Relaxed structures from a DFT study of the bcc Mo(110) / about 10 Å of melt-quenched MoO2 / bcc Mo(110) junction

They can include metastable forms and reference structures, such as a clean host or a free molecule. Learned potentials proposed many of the starting structures, and made any amorphous part.

One of the parted halves (Mo76O32, net moment 2 μB), relaxed in r2SCAN with the first 24 atoms held:
108
Lattice="8.9118 0 0 -4.4559 9.4524 0 0 0 43" pbc="T T F"
Mo 2.228 0 6.5
Mo 6.684 0 6.5
Mo 0 1.575 6.5
Mo 4.456 1.575 6.5
Mo 2.228 3.151 6.5
Mo 6.684 3.151 6.5
Mo 0 4.726 6.5
Mo 4.456 4.726 6.5
Mo -2.228 6.302 6.5
Mo 2.228 6.302 6.5
Mo 0 7.877 6.5
Mo 4.456 7.877 6.5
Mo 0 0 8.728
Mo 4.456 0 8.728
Mo 2.228 1.575 8.728
Mo 6.684 1.575 8.728
Mo 0 3.151 8.728
Mo 4.456 3.151 8.728
Mo -2.228 4.726 8.728
Mo 2.228 4.726 8.728
Mo 0 6.302 8.728
Mo 4.456 6.302 8.728
Mo -2.228 7.877 8.728
Mo 2.228 7.877 8.728
Mo 2.223 0 10.928
Mo 2.223 3.154 10.943
Mo -2.241 6.297 10.93
Mo 6.691 0.001 10.956
Mo -0.008 1.581 10.973
Mo 4.462 1.588 10.958
Mo 6.692 3.159 10.958
Mo -0.001 4.724 10.96
Mo 4.451 4.729 10.954
Mo 2.225 6.302 10.965
Mo 0.014 7.88 10.958
Mo 4.447 7.879 10.957
Mo -2.254 7.878 13.114
Mo 4.45 0.008 13.154
Mo 2.217 1.6 13.174
Mo 6.677 1.575 13.241
Mo 4.483 3.147 13.165
Mo -0.038 3.162 13.224
Mo 2.204 4.742 13.204
Mo 6.662 4.703 13.202
Mo -0.046 6.29 13.161
Mo 4.411 6.295 13.201
Mo 2.247 7.867 13.223
Mo 4.454 9.438 13.215
Mo -2.408 6.437 15.22
Mo 2.003 0 15.324
Mo -0.061 7.886 15.338
Mo 4.426 1.595 15.38
Mo -0.108 1.657 15.447
Mo 2.317 3.052 15.36
Mo 2.14 6.231 15.355
Mo 2.214 9.434 15.357
Mo 4.411 4.683 15.459
Mo -0.036 4.782 15.501
Mo 6.582 3.36 15.625
Mo 4.201 7.995 16.016
O -1.766 7.904 16.45
O 2.83 1.423 16.649
O 0.621 9.427 16.594
O 0.571 0.183 16.688
O 0.811 3.127 16.687
O 3.738 6.109 16.665
O 7.243 1.621 16.821
O 0.949 5.829 17.11
O -1.168 4.456 17.249
O 5.341 3.788 17.477
Mo -0.968 6.551 17.666
O 3.337 8.135 17.917
Mo 1.206 8.074 18.031
Mo 3.682 2.5 18.063
Mo 6.181 2.096 18.359
Mo 0.679 4.247 18.417
O -2.955 6.344 18.486
O -0.785 8.315 18.549
O 2.678 4.122 18.628
O 5.752 0.364 19.15
Mo 4.113 6.722 19.197
Mo 6.263 4.497 19.33
O 2.044 6.703 19.338
O -0.637 5.522 19.43
O 2.798 1.398 19.462
O 4.766 3.091 19.777
O 7.317 2.817 19.862
O -0.096 0.488 20.092
O 0.933 3.427 20.286
Mo -0.484 8.84 20.369
Mo 2.355 4.995 20.458
Mo 1.614 7.819 20.932
Mo 4.467 8.402 21.034
Mo 2.287 1.982 21.204
Mo -0.226 2.133 21.226
Mo 4.75 4.487 21.19
O -2.401 5.369 21.23
O 3.867 6.268 21.209
Mo -0.874 6.581 21.395
O 1.064 6.133 21.735
O 3.023 3.628 21.89
O 2.712 8.893 21.909
O 3.568 0.577 21.963
O 1.156 0.989 22.308
O -0.902 2.758 22.644
Mo -2.063 8.48 22.565
O 5.113 7.997 22.853
O -0.972 7.154 23.251

One of the parted halves (Mo66O12), relaxed in r2SCAN with the first 24 atoms held:
78
Lattice="8.9118 0 0 -4.4559 9.4524 0 0 0 43" pbc="T T F"
Mo 0.215 0.677 33.047
Mo 4.671 0.677 33.047
Mo 2.443 2.252 33.047
Mo 6.899 2.252 33.047
Mo 0.215 3.828 33.047
Mo 4.671 3.828 33.047
Mo -2.013 5.403 33.047
Mo 2.443 5.403 33.047
Mo 0.215 6.978 33.047
Mo 4.671 6.978 33.047
Mo -2.013 8.554 33.047
Mo 2.443 8.554 33.047
Mo 2.443 0.677 35.275
Mo 6.899 0.677 35.275
Mo 0.215 2.252 35.275
Mo 4.671 2.252 35.275
Mo 2.443 3.828 35.275
Mo 6.899 3.828 35.275
Mo 0.215 5.403 35.275
Mo 4.671 5.403 35.275
Mo -2.013 6.978 35.275
Mo 2.443 6.978 35.275
Mo 0.215 8.554 35.275
Mo 4.671 8.554 35.275
O 4.872 2.496 22.589
O 7.489 0.987 22.789
O 0.926 8.48 23.108
O 3.878 4.944 23.328
Mo 6.192 2.007 23.75
Mo 2.685 8.933 23.85
Mo 3.5 2.951 24.063
O 2.779 1.001 24.154
Mo 4.766 6.49 24.239
O -2.336 6.694 24.237
O 2.663 6.992 24.159
O 4.63 8.501 24.204
Mo 4.47 0.143 24.256
Mo 2.138 5.066 24.365
O 0.248 5.334 24.408
O 1.588 3.111 24.699
O 5.418 3.554 24.905
O 7.65 2.434 25.141
Mo 6.894 0.688 26.212
Mo -2.026 6.947 26.228
Mo 4.682 8.607 26.232
Mo 2.412 0.673 26.33
Mo 0.09 5.512 26.289
Mo 2.44 6.996 26.303
Mo 4.646 2.224 26.374
Mo 0.299 2.294 26.397
Mo 2.436 3.816 26.504
Mo 6.875 3.854 26.459
Mo 4.638 5.403 26.508
Mo 0.215 8.502 26.495
Mo 0.188 0.697 28.532
Mo 4.669 7.006 28.546
Mo -2.041 8.556 28.547
Mo 4.691 0.663 28.586
Mo 2.474 2.205 28.626
Mo 6.889 2.288 28.571
Mo 0.221 3.81 28.567
Mo -2.014 5.429 28.601
Mo 2.409 5.427 28.634
Mo 0.201 6.97 28.641
Mo 2.47 8.573 28.571
Mo 4.659 3.803 28.654
Mo 2.438 0.677 30.797
Mo 6.904 0.673 30.817
Mo 0.213 2.26 30.805
Mo 4.686 2.255 30.826
Mo 2.425 3.826 30.831
Mo 6.913 3.83 30.82
Mo 0.208 5.423 30.832
Mo 4.666 5.41 30.827
Mo -2.032 6.99 30.818
Mo 2.46 6.986 30.825
Mo 0.207 8.557 30.819
Mo 4.678 8.565 30.82
